Relaxed crystal structures

Zr2Mn3Be14 (R-3m), relaxed in r2SCAN:
{"group": "R-3m", "cell": {"a": 7.751, "c": 11.57}, "sites": [["Zr", "6c", 0, 0, 0.3341], ["Mn", "9d", 0.5, 0, 0.5], ["Be", "6c", 0, 0, 0.095], ["Be", "18f", 0.2823, 0, 0], ["Be", "18h", 0.495, 0.505, 0.1572]]}

Zr2Mn3Be14 (R-3m), no spin, relaxed in r2SCAN:
{"group": "R-3m", "cell": {"a": 7.649, "c": 11.44}, "sites": [["Zr", "6c", 0, 0, 0.3296], ["Mn", "9d", 0.5, 0, 0.5], ["Be", "6c", 0, 0, 0.0974], ["Be", "18f", 0.2808, 0, 0], ["Be", "18h", 0.5002, 0.4998, 0.1581]]}

YZrMnB6 (Pbam), relaxed in r2SCAN:
{"group": "Pbam", "cell": {"a": 8.942, "b": 11.322, "c": 3.478}, "sites": [["Y", "4g", 0.8235, 0.0855, 0], ["Zr", "4g", 0.4439, 0.13, 0], ["Mn", "4g", 0.1419, 0.1829, 0], ["B", "4h", 0.0551, 0.0686, 0.5], ["B", "4h", 0.2495, 0.0841, 0.5], ["B", "4h", 0.2931, 0.2356, 0.5], ["B", "4h", 0.1313, 0.3153, 0.5], ["B", "4h", 0.4852, 0.2876, 0.5], ["B", "4h", 0.1012, 0.4731, 0.5]]}

ScZrMnB6 (Pbam), relaxed in r2SCAN:
{"group": "Pbam", "cell": {"a": 8.832, "b": 11.142, "c": 3.394}, "sites": [["Sc", "4g", 0.8233, 0.0859, 0], ["Zr", "4g", 0.4428, 0.1301, 0], ["Mn", "4g", 0.1398, 0.1808, 0], ["B", "4h", 0.0529, 0.0658, 0.5], ["B", "4h", 0.2476, 0.081, 0.5], ["B", "4h", 0.2927, 0.2366, 0.5], ["B", "4h", 0.1318, 0.3154, 0.5], ["B", "4h", 0.4823, 0.2898, 0.5], ["B", "4h", 0.105, 0.4716, 0.5]]}

Zr6MnSb2 (P-62m), relaxed in r2SCAN:
{"group": "P-62m", "cell": {"a": 7.754, "c": 3.773}, "sites": [["Zr", "3g", 0.5978, 0, 0.5], ["Zr", "3f", 0.2426, 0, 0], ["Mn", "1b", 0, 0, 0.5], ["Sb", "2c", "1/3", "2/3", 0]]}

LuZrMnB6 (Pbam), relaxed in r2SCAN:
{"group": "Pbam", "cell": {"a": 8.886, "b": 11.23, "c": 3.437}, "sites": [["Lu", "4g", 0.8234, 0.0857, 0], ["Zr", "4g", 0.4434, 0.1299, 0], ["Mn", "4g", 0.1409, 0.1819, 0], ["B", "4h", 0.0539, 0.067, 0.5], ["B", "4h", 0.2486, 0.0826, 0.5], ["B", "4h", 0.293, 0.2361, 0.5], ["B", "4h", 0.1316, 0.3154, 0.5], ["B", "4h", 0.4838, 0.2886, 0.5], ["B", "4h", 0.1031, 0.4724, 0.5]]}

Zr2MnB6 (Pbam), relaxed in r2SCAN:
{"group": "Pbam", "cell": {"a": 8.922, "b": 11.219, "c": 3.396}, "sites": [["Zr", "4g", 0.8224, 0.0868, 0], ["Zr", "4g", 0.4436, 0.1296, 0], ["Mn", "4g", 0.141, 0.1804, 0], ["B", "4h", 0.0519, 0.065, 0.5], ["B", "4h", 0.2494, 0.0795, 0.5], ["B", "4h", 0.2953, 0.2377, 0.5], ["B", "4h", 0.1326, 0.3166, 0.5], ["B", "4h", 0.4804, 0.2895, 0.5], ["B", "4h", 0.1043, 0.4718, 0.5]]}

LuZrMnB6 (Pmma), relaxed in r2SCAN:
{"group": "Pmma", "cell": {"a": 6.027, "b": 3.445, "c": 8.313}, "sites": [["Zr", "2a", 0, 0, 0], ["Mn", "2e", 0.25, 0, 0.2773], ["Lu", "2e", 0.25, 0, 0.6323], ["B", "2f", 0.25, 0.5, 0.1023], ["B", "2f", 0.25, 0.5, 0.8765], ["B", "4j", 0.4845, 0.5, 0.2193], ["B", "4j", 0.4012, 0.5, 0.4177]]}

LuZrMnB6 (P6mm), relaxed in r2SCAN:
{"group": "P6mm", "cell": {"a": 3.137, "c": 10.228}, "sites": [["Mn", "1a", 0, 0, 0], ["Zr", "1a", 0, 0, 0.3141], ["Lu", "1a", 0, 0, 0.6733], ["B", "2b", "1/3", "2/3", 0.1436], ["B", "2b", "1/3", "2/3", 0.4898], ["B", "2b", "1/3", "2/3", 0.8514]]}
